Relaxed structures from a DFT study of Ag on Ir's site at the 1/2⟨110⟩ 60° dislocation in Ir (Fm-3m)

They can include metastable forms and reference structures, such as a clean host or a free molecule. Learned potentials proposed many of the starting structures, and made any amorphous part.

The defect in the dipole's cell (AgIr629), relaxed in PBEsol with the first 426 atoms held:
630
Lattice="41.2196 0 -0.6772 1.2199 26.5685 0.7014 0 0 8.1259" pbc="T T T"
Ir 24.336 1.26 -0.314
Ir 26.027 3.374 -0.24
Ir 32.51 5.323 -0.163
Ir 27.737 5.492 -0.171
Ir 22.82 5.698 -0.175
Ir 40.429 3.069 -0.131
Ir 37.247 5.254 -0.142
Ir 34.148 7.5 -0.118
Ir 38.822 7.468 -0.115
Ir 29.502 7.641 -0.119
Ir 24.94 7.872 -0.109
Ir 20.484 8.04 -0.073
Ir 35.735 9.694 -0.085
Ir 40.367 9.702 -0.11
Ir 31.114 9.81 -0.072
Ir 26.536 10.019 -0.053
Ir 16.011 7.983 0.024
Ir 21.998 10.23 -0.01
Ir 28.119 12.183 -0.007
Ir 23.564 12.403 0.025
Ir 17.475 10.246 0.074
Ir 19.005 12.484 0.07
Ir 25.146 14.57 0.064
Ir 15.953 14.682 0.139
Ir 20.551 14.695 0.09
Ir 22.118 16.889 0.12
Ir 12.946 10.178 0.213
Ir 14.444 12.432 0.158
Ir 11.351 14.57 0.23
Ir 23.715 19.074 0.159
Ir 11.497 7.925 0.259
Ir 9.859 12.287 0.304
Ir 23.893 25.694 0.313
Ir 8.376 9.992 0.387
Ir 5.27 12.09 0.448
Ir 6.76 14.384 0.36
Ir 2.274 7.549 0.544
Ir 6.922 7.704 0.468
Ir 3.773 9.811 0.503
Ir 2.463 0.949 0.604
Ir 3.997 3.19 0.607
Ir 0.762 5.301 0.563
Ir 5.506 5.436 0.586
Ir 0.671 11.952 0.553
Ir 7.292 1.122 0.678
Ir 8.803 3.365 0.669
Ir 10.305 5.602 0.677
Ir 12.145 1.304 0.775
Ir 17.028 1.386 0.948
Ir 13.699 3.519 0.879
Ir 21.9 1.357 1.022
Ir 18.641 3.585 1.041
Ir 23.597 3.489 1.104
Ir 15.245 5.711 1.092
Ir 34.88 5.274 1.2
Ir 39.614 5.263 1.228
Ir 30.131 5.398 1.186
Ir 25.317 5.599 1.183
Ir 20.22 5.746 1.175
Ir 36.484 7.469 1.239
Ir 41.159 7.496 1.235
Ir 31.819 7.558 1.235
Ir 27.206 7.746 1.238
Ir 18.258 8.008 1.315
Ir 22.705 7.995 1.259
Ir 33.421 9.737 1.276
Ir 38.051 9.682 1.26
Ir 28.818 9.905 1.289
Ir 24.265 10.141 1.319
Ir 19.733 10.259 1.379
Ir 25.842 12.299 1.363
Ir 21.284 12.469 1.398
Ir 22.851 14.649 1.43
Ir 5.482 23.209 1.39
Ir 6.988 25.452 1.382
Ir 13.752 7.978 1.495
Ir 15.216 10.219 1.49
Ir 16.726 12.467 1.462
Ir 13.652 14.636 1.533
Ir 18.251 14.704 1.465
Ir 24.428 16.827 1.468
Ir 15.171 16.891 1.512
Ir 19.802 16.921 1.481
Ir 12.038 19.034 1.535
Ir 16.707 19.131 1.51
Ir 21.382 19.122 1.511
Ir 8.789 21.141 1.481
Ir 13.537 21.285 1.504
Ir 18.272 21.353 1.531
Ir 10.291 23.387 1.456
Ir 15.081 23.522 1.514
Ir 11.82 25.629 1.454
Ir 12.154 12.372 1.579
Ir 9.054 14.484 1.645
Ir 10.546 16.768 1.584
Ir 7.398 18.868 1.626
Ir 23.007 21.306 1.554
Ir 24.653 23.467 1.613
Ir 19.867 23.557 1.579
Ir 16.652 25.742 1.564
Ir 21.483 25.749 1.647
Ir 9.222 7.81 1.74
Ir 10.664 10.097 1.656
Ir 7.565 12.187 1.735
Ir 5.95 16.577 1.71
Ir 6.079 9.893 1.807
Ir 4.466 14.286 1.794
Ir 1.602 3.119 1.934
Ir 3.131 5.362 1.928
Ir 4.603 7.618 1.871
Ir 1.461 9.747 1.895
Ir 2.972 12.011 1.86
Ir 4.875 1.031 1.997
Ir 6.399 3.274 1.99
Ir 7.892 5.521 1.958
Ir 9.719 1.218 2.072
Ir 11.224 3.461 2.081
Ir 14.583 1.353 2.225
Ir 19.468 1.397 2.347
Ir 16.165 3.555 2.34
Ir 12.782 5.647 2.277
Ir 24.336 1.26 2.395
Ir 21.138 3.581 2.435
Ir 26.027 3.374 2.469
Ir 32.51 5.323 2.546
Ir 27.737 5.492 2.538
Ir 17.706 5.741 2.507
Ir 22.82 5.698 2.534
Ir 40.429 3.069 2.577
Ir 37.247 5.254 2.567
Ir 34.148 7.5 2.59
Ir 38.822 7.468 2.594
Ir 29.502 7.641 2.589
Ir 24.94 7.872 2.6
Ir 20.484 8.04 2.636
Ir 35.735 9.694 2.624
Ir 40.367 9.702 2.598
Ir 31.114 9.81 2.636
Ir 16.011 7.983 2.732
Ir 26.536 10.019 2.656
Ir 21.998 10.23 2.698
Ir 28.119 12.183 2.702
Ir 23.564 12.403 2.733
Ir 4.559 25.355 2.693
Ir 17.475 10.246 2.783
Ir 19.005 12.484 2.778
Ir 25.146 14.57 2.772
Ir 15.953 14.682 2.848
Ir 20.551 14.695 2.799
Ir 17.486 16.921 2.847
Ir 22.118 16.889 2.828
Ir 6.395 21.055 2.807
Ir 11.166 21.22 2.848
Ir 7.888 23.301 2.78
Ir 12.688 23.464 2.837
Ir 9.407 25.544 2.772
Ir 12.946 10.178 2.922
Ir 14.444 12.432 2.867
Ir 11.351 14.57 2.938
Ir 12.857 16.839 2.896
Ir 9.711 18.96 2.923
Ir 14.371 19.093 2.871
Ir 19.045 19.142 2.863
Ir 23.715 19.074 2.867
Ir 15.905 21.333 2.87
Ir 20.639 21.343 2.898
Ir 17.475 23.554 2.904
Ir 14.233 25.7 2.857
Ir 11.497 7.925 2.968
Ir 9.859 12.287 3.013
Ir 8.244 16.68 2.993
Ir 22.258 23.529 2.953
Ir 23.893 25.694 3.022
Ir 19.07 25.762 2.969
Ir 8.376 9.992 3.096
Ir 6.76 14.384 3.069
Ir 5.106 18.754 3.079
Ir 6.922 7.704 3.177
Ir 3.773 9.811 3.212
Ir 5.27 12.09 3.156
Ir 2.463 0.949 3.312
Ir 3.997 3.19 3.316
Ir 0.762 5.301 3.272
Ir 5.506 5.436 3.295
Ir 2.274 7.549 3.253
Ir 0.671 11.952 3.262
Ir 7.292 1.122 3.386
Ir 8.803 3.365 3.377
Ir 10.305 5.602 3.386
Ir 12.145 1.304 3.484
Ir 13.699 3.519 3.587
Ir 17.028 1.386 3.657
Ir 21.9 1.357 3.731
Ir 18.641 3.585 3.749
Ir 23.597 3.489 3.813
Ir 15.245 5.711 3.801
Ir 34.88 5.274 3.908
Ir 39.614 5.263 3.937
Ir 30.131 5.398 3.894
Ir 25.317 5.599 3.892
Ir 20.22 5.746 3.883
Ir 36.484 7.469 3.947
Ir 41.159 7.496 3.944
Ir 31.819 7.558 3.943
Ir 27.206 7.746 3.947
Ir 18.258 8.008 4.023
Ir 22.705 7.995 3.968
Ir 33.421 9.737 3.985
Ir 38.051 9.682 3.968
Ir 28.818 9.905 3.998
Ir 24.265 10.141 4.028
Ir 19.733 10.259 4.088
Ir 25.842 12.299 4.071
Ir 21.284 12.469 4.106
Ir 22.851 14.649 4.139
Ir 5.482 23.209 4.098
Ir 6.988 25.452 4.091
Ir 13.752 7.978 4.203
Ir 15.216 10.219 4.199
Ir 16.726 12.467 4.17
Ir 13.652 14.636 4.241
Ir 18.251 14.704 4.174
Ir 24.428 16.827 4.177
Ir 15.171 16.891 4.221
Ir 19.802 16.921 4.19
Ir 12.038 19.034 4.244
Ir 16.707 19.132 4.218
Ir 21.382 19.122 4.219
Ir 8.789 21.141 4.19
Ir 13.537 21.285 4.213
Ir 18.272 21.353 4.239
Ir 10.291 23.387 4.164
Ir 15.081 23.522 4.222
Ir 11.82 25.629 4.163
Ir 12.154 12.372 4.288
Ir 10.546 16.768 4.292
Ir 7.398 18.868 4.335
Ir 23.007 21.306 4.263
Ir 24.653 23.467 4.322
Ir 19.867 23.557 4.287
Ir 16.652 25.742 4.273
Ir 9.222 7.81 4.449
Ir 10.664 10.097 4.365
Ir 7.565 12.187 4.444
Ir 9.054 14.484 4.353
Ir 5.95 16.577 4.419
Ir 21.483 25.749 4.355
Ir 6.079 9.893 4.516
Ir 4.466 14.286 4.503
Ir 1.602 3.119 4.642
Ir 3.131 5.362 4.637
Ir 4.603 7.618 4.579
Ir 1.461 9.747 4.604
Ir 2.972 12.011 4.569
Ir 4.875 1.031 4.705
Ir 6.399 3.274 4.699
Ir 7.892 5.521 4.667
Ir 9.719 1.218 4.78
Ir 11.224 3.461 4.79
Ir 14.583 1.353 4.933
Ir 16.165 3.555 5.048
Ir 12.782 5.647 4.985
Ir 24.336 1.26 5.103
Ir 19.468 1.397 5.056
Ir 21.138 3.581 5.144
Ir 26.027 3.374 5.178
Ir 27.737 5.492 5.246
Ir 17.706 5.741 5.216
Ir 22.82 5.698 5.243
Ir 40.429 3.069 5.286
Ir 32.51 5.323 5.254
Ir 37.247 5.254 5.275
Ir 34.148 7.5 5.299
Ir 38.822 7.468 5.302
Ir 29.502 7.641 5.298
Ir 24.94 7.872 5.308
Ir 20.484 8.04 5.344
Ir 35.735 9.694 5.333
Ir 40.367 9.702 5.307
Ir 31.114 9.81 5.345
Ir 16.011 7.983 5.441
Ir 26.536 10.019 5.365
Ir 21.998 10.23 5.407
Ir 28.119 12.183 5.411
Ir 23.564 12.403 5.442
Ir 4.559 25.355 5.402
Ir 17.475 10.246 5.492
Ir 19.005 12.484 5.487
Ir 25.146 14.57 5.481
Ir 20.551 14.695 5.508
Ir 22.118 16.889 5.537
Ir 6.395 21.055 5.516
Ir 7.888 23.301 5.489
Ir 12.688 23.464 5.546
Ir 9.407 25.544 5.481
Ir 12.946 10.178 5.63
Ir 14.444 12.432 5.576
Ir 11.351 14.57 5.647
Ir 15.953 14.682 5.556
Ir 12.857 16.839 5.605
Ir 17.486 16.921 5.556
Ir 9.711 18.96 5.631
Ir 14.371 19.093 5.58
Ir 19.045 19.142 5.572
Ir 23.715 19.074 5.576
Ir 11.166 21.22 5.557
Ir 15.905 21.333 5.579
Ir 20.639 21.343 5.607
Ir 17.475 23.554 5.613
Ir 14.233 25.7 5.565
Ir 11.497 7.925 5.676
Ir 9.859 12.287 5.722
Ir 8.244 16.68 5.702
Ir 22.258 23.529 5.662
Ir 23.893 25.694 5.73
Ir 19.07 25.762 5.678
Ir 8.376 9.992 5.804
Ir 6.76 14.384 5.778
Ir 5.106 18.754 5.788
Ir 6.922 7.704 5.885
Ir 3.773 9.811 5.921
Ir 5.27 12.09 5.865
Ir 2.463 0.949 6.021
Ir 3.997 3.19 6.024
Ir 0.762 5.301 5.981
Ir 5.506 5.436 6.003
Ir 2.274 7.549 5.961
Ir 0.671 11.952 5.971
Ir 7.292 1.122 6.095
Ir 8.803 3.365 6.086
Ir 10.305 5.602 6.094
Ir 12.145 1.304 6.192
Ir 13.699 3.519 6.296
Ir 17.028 1.386 6.366
Ir 21.9 1.357 6.439
Ir 23.597 3.489 6.521
Ir 18.641 3.585 6.458
Ir 15.245 5.711 6.509
Ir 34.88 5.274 6.617
Ir 39.614 5.263 6.645
Ir 30.131 5.398 6.603
Ir 25.317 5.599 6.6
Ir 20.22 5.746 6.592
Ir 36.484 7.469 6.656
Ir 41.159 7.496 6.652
Ir 31.819 7.558 6.652
Ir 27.206 7.746 6.655
Ir 18.258 8.008 6.732
Ir 22.705 7.995 6.677
Ir 33.421 9.737 6.694
Ir 38.051 9.682 6.677
Ir 28.818 9.905 6.707
Ir 24.265 10.141 6.737
Ir 19.733 10.259 6.796
Ir 25.842 12.299 6.78
Ir 21.284 12.469 6.815
Ir 22.851 14.649 6.848
Ir 5.482 23.209 6.807
Ir 6.988 25.452 6.799
Ir 13.752 7.978 6.912
Ir 15.216 10.219 6.908
Ir 16.726 12.467 6.879
Ir 18.251 14.704 6.882
Ir 24.428 16.827 6.886
Ir 15.171 16.891 6.929
Ir 19.802 16.921 6.899
Ir 16.707 19.132 6.927
Ir 21.382 19.122 6.928
Ir 8.789 21.141 6.899
Ir 13.537 21.285 6.922
Ir 18.272 21.353 6.948
Ir 10.291 23.387 6.873
Ir 15.081 23.522 6.931
Ir 11.82 25.629 6.871
Ir 12.154 12.372 6.997
Ir 13.652 14.636 6.95
Ir 10.546 16.768 7.001
Ir 7.398 18.868 7.043
Ir 12.038 19.034 6.952
Ir 23.007 21.306 6.971
Ir 24.653 23.467 7.03
Ir 19.867 23.557 6.996
Ir 16.652 25.742 6.982
Ir 10.664 10.097 7.074
Ir 9.054 14.484 7.062
Ir 5.95 16.577 7.128
Ir 21.483 25.749 7.064
Ir 9.222 7.81 7.158
Ir 6.079 9.893 7.224
Ir 7.565 12.187 7.153
Ir 4.466 14.286 7.211
Ir 3.131 5.362 7.346
Ir 4.603 7.618 7.288
Ir 1.461 9.747 7.313
Ir 2.972 12.011 7.277
Ir 4.875 1.031 7.414
Ir 1.602 3.119 7.351
Ir 6.399 3.274 7.407
Ir 7.892 5.521 7.376
Ir 9.719 1.218 7.489
Ir 11.224 3.461 7.498
Ir 14.583 1.353 7.642
Ir 12.782 5.647 7.694
Ir 19.468 1.397 7.765
Ir 16.165 3.555 7.757
Ir 21.138 3.581 7.852
Ir 17.706 5.741 7.925
Ir 4.559 25.355 8.11
Ir 6.395 21.055 8.225
Ir 7.888 23.301 8.198
Ir 9.407 25.544 8.19
Ir 12.857 16.839 8.313
Ir 17.486 16.921 8.265
Ir 9.711 18.96 8.34
Ir 14.371 19.093 8.289
Ir 19.045 19.142 8.28
Ir 11.166 21.22 8.266
Ir 15.905 21.333 8.287
Ir 20.639 21.343 8.316
Ir 12.688 23.464 8.254
Ir 17.475 23.554 8.321
Ir 14.233 25.7 8.274
Ir 8.244 16.68 8.411
Ir 22.258 23.529 8.371
Ir 19.07 25.762 8.387
Ir 5.106 18.754 8.497
Ir 34.019 0.868 -0.258
Ir 29.19 1.041 -0.291
Ir 38.843 0.851 -0.189
Ir 35.643 3.056 -0.191
Ir 30.856 3.168 -0.223
Ir 37.292 11.9 -0.064
Ir 38.824 14.131 -0.055
Ir 40.339 16.375 -0.077
Ir 41.806 18.624 -0.061
Ir 32.692 11.983 -0.033
Ir 34.266 14.153 0.001
Ir 29.709 14.353 0.036
Ir 35.822 16.354 0.028
Ir 31.287 16.512 0.08
Ir 26.728 16.741 0.107
Ir 37.306 18.604 0.092
Ir 32.882 18.662 0.137
Ir 28.342 18.903 0.156
Ag 35.191 20.865 0.209
Ir 30.15 21.055 0.212
Ir 25.38 21.24 0.206
Ir 40.259 20.882 0.28
Ir 31.912 23.157 0.285
Ir 27.053 23.381 0.269
Ir 28.729 25.501 0.339
Ir 3.664 16.476 0.444
Ir 36.914 23.045 0.358
Ir 38.484 25.222 0.435
Ir 33.594 25.277 0.367
Ir 2.172 14.21 0.515
Ir 41.791 23.076 0.474
Ir 36.43 0.844 1.125
Ir 31.609 0.942 1.077
Ir 26.765 1.152 1.052
Ir 33.253 3.095 1.146
Ir 28.447 3.266 1.123
Ir 38.035 3.048 1.188
Ir 34.992 11.922 1.308
Ir 39.59 11.914 1.265
Ir 30.4 12.072 1.334
Ir 36.547 14.116 1.332
Ir 41.104 14.159 1.254
Ir 38.081 16.354 1.335
Ir 3.971 20.986 1.34
Ir 2.136 25.282 1.273
Ir 31.985 14.236 1.373
Ir 27.43 14.466 1.405
Ir 33.551 16.391 1.411
Ir 39.55 18.613 1.392
Ir 29.015 16.633 1.45
Ir 35.094 18.523 1.48
Ir 30.626 18.791 1.504
Ir 26.037 19 1.513
Ir 32.532 20.925 1.577
Ir 37.847 20.86 1.605
Ir 27.758 21.152 1.565
Ir 29.463 23.279 1.631
Ir 34.314 23.07 1.685
Ir 36.026 25.209 1.748
Ir 31.156 25.388 1.706
Ir 26.308 25.606 1.682
Ir 2.839 18.653 1.85
Ir 39.338 23.05 1.756
Ir 0.051 0.89 1.906
Ir 1.385 16.409 1.884
Ir 40.92 25.249 1.853
Ir 29.188 1.043 2.417
Ir 1.494 20.937 2.434
Ir 34.021 0.87 2.451
Ir 38.85 0.856 2.522
Ir 35.643 3.055 2.517
Ir 30.854 3.17 2.486
Ir 37.293 11.899 2.644
Ir 40.339 16.377 2.632
Ir 41.807 18.622 2.645
Ir 32.691 11.982 2.676
Ir 38.824 14.132 2.654
Ir 34.265 14.15 2.709
Ir 29.709 14.352 2.744
Ir 35.824 16.337 2.734
Ir 3.049 23.118 2.667
Ir 31.288 16.512 2.788
Ir 26.727 16.74 2.816
Ir 37.306 18.599 2.797
Ir 32.871 18.652 2.843
Ir 28.341 18.901 2.864
Ir 35.226 20.871 2.95
Ir 30.147 21.052 2.927
Ir 25.374 21.24 2.916
Ir 40.268 20.886 2.992
Ir 36.829 23.003 3.041
Ir 31.888 23.158 2.997
Ir 27.049 23.381 2.978
Ir 28.73 25.501 3.047
Ir 38.468 25.212 3.145
Ir 33.592 25.278 3.08
Ir 2.172 14.21 3.224
Ir 3.664 16.477 3.153
Ir 41.793 23.083 3.181
Ir 36.431 0.843 3.833
Ir 31.614 0.932 3.785
Ir 26.764 1.153 3.761
Ir 28.448 3.265 3.831
Ir 38.034 3.048 3.897
Ir 33.25 3.096 3.854
Ir 34.993 11.923 4.016
Ir 39.591 11.914 3.973
Ir 30.4 12.073 4.043
Ir 36.544 14.129 4.042
Ir 41.104 14.158 3.961
Ir 38.084 16.357 4.043
Ir 2.135 25.282 3.982
Ir 31.984 14.238 4.082
Ir 27.431 14.467 4.114
Ir 33.554 16.395 4.12
Ir 39.552 18.616 4.101
Ir 3.973 20.985 4.051
Ir 29.015 16.632 4.159
Ir 35.091 18.554 4.172
Ir 30.621 18.785 4.212
Ir 26.038 19.001 4.222
Ir 32.635 20.939 4.275
Ir 37.792 20.865 4.3
Ir 27.767 21.153 4.272
Ir 29.463 23.28 4.339
Ir 34.349 23.036 4.378
Ir 31.15 25.393 4.413
Ir 26.308 25.606 4.391
Ir 39.335 23.043 4.46
Ir 36.036 25.211 4.46
Ir 0.051 0.889 4.615
Ir 1.385 16.409 4.593
Ir 2.839 18.653 4.558
Ir 40.913 25.245 4.561
Ir 29.188 1.043 5.127
Ir 1.474 20.937 5.137
Ir 34.022 0.871 5.16
Ir 38.849 0.855 5.229
Ir 35.643 3.055 5.227
Ir 30.854 3.17 5.194
Ir 40.339 16.375 5.34
Ir 37.293 11.899 5.352
Ir 32.692 11.982 5.384
Ir 38.824 14.132 5.362
Ir 34.264 14.151 5.419
Ir 35.824 16.339 5.443
Ir 41.808 18.619 5.354
Ir 3.052 23.116 5.374
Ir 29.709 14.352 5.453
Ir 31.288 16.512 5.498
Ir 26.727 16.74 5.525
Ir 37.305 18.599 5.511
Ir 32.867 18.651 5.555
Ir 28.341 18.901 5.574
Ir 35.245 20.845 5.595
Ir 30.146 21.052 5.62
Ir 25.375 21.24 5.623
Ir 40.271 20.884 5.7
Ir 31.894 23.16 5.699
Ir 27.049 23.381 5.686
Ir 36.823 22.997 5.782
Ir 38.465 25.211 5.85
Ir 33.591 25.281 5.784
Ir 28.73 25.5 5.755
Ir 2.172 14.21 5.933
Ir 3.664 16.476 5.861
Ir 41.797 23.08 5.893
Ir 36.429 0.844 6.541
Ir 31.608 0.944 6.494
Ir 26.764 1.152 6.47
Ir 28.447 3.266 6.54
Ir 38.034 3.048 6.606
Ir 33.252 3.095 6.562
Ir 34.992 11.922 6.725
Ir 39.59 11.914 6.682
Ir 36.546 14.116 6.75
Ir 41.104 14.159 6.67
Ir 2.136 25.282 6.69
Ir 30.4 12.072 6.751
Ir 31.983 14.235 6.791
Ir 27.43 14.465 6.823
Ir 33.551 16.391 6.828
Ir 38.081 16.355 6.753
Ir 39.552 18.611 6.805
Ir 3.977 20.985 6.759
Ir 29.014 16.633 6.868
Ir 35.089 18.521 6.86
Ir 30.626 18.793 6.923
Ir 26.037 19 6.93
Ir 32.518 20.92 6.971
Ir 37.846 20.852 6.99
Ir 27.758 21.152 6.981
Ir 29.462 23.279 7.048
Ir 34.313 23.073 7.065
Ir 31.154 25.387 7.122
Ir 26.308 25.605 7.099
Ir 39.339 23.047 7.165
Ir 36.025 25.205 7.169
Ir 0.051 0.89 7.324
Ir 1.385 16.409 7.302
Ir 2.839 18.653 7.267
Ir 40.922 25.247 7.268
Ir 1.493 20.936 7.848
Ir 3.048 23.118 8.082
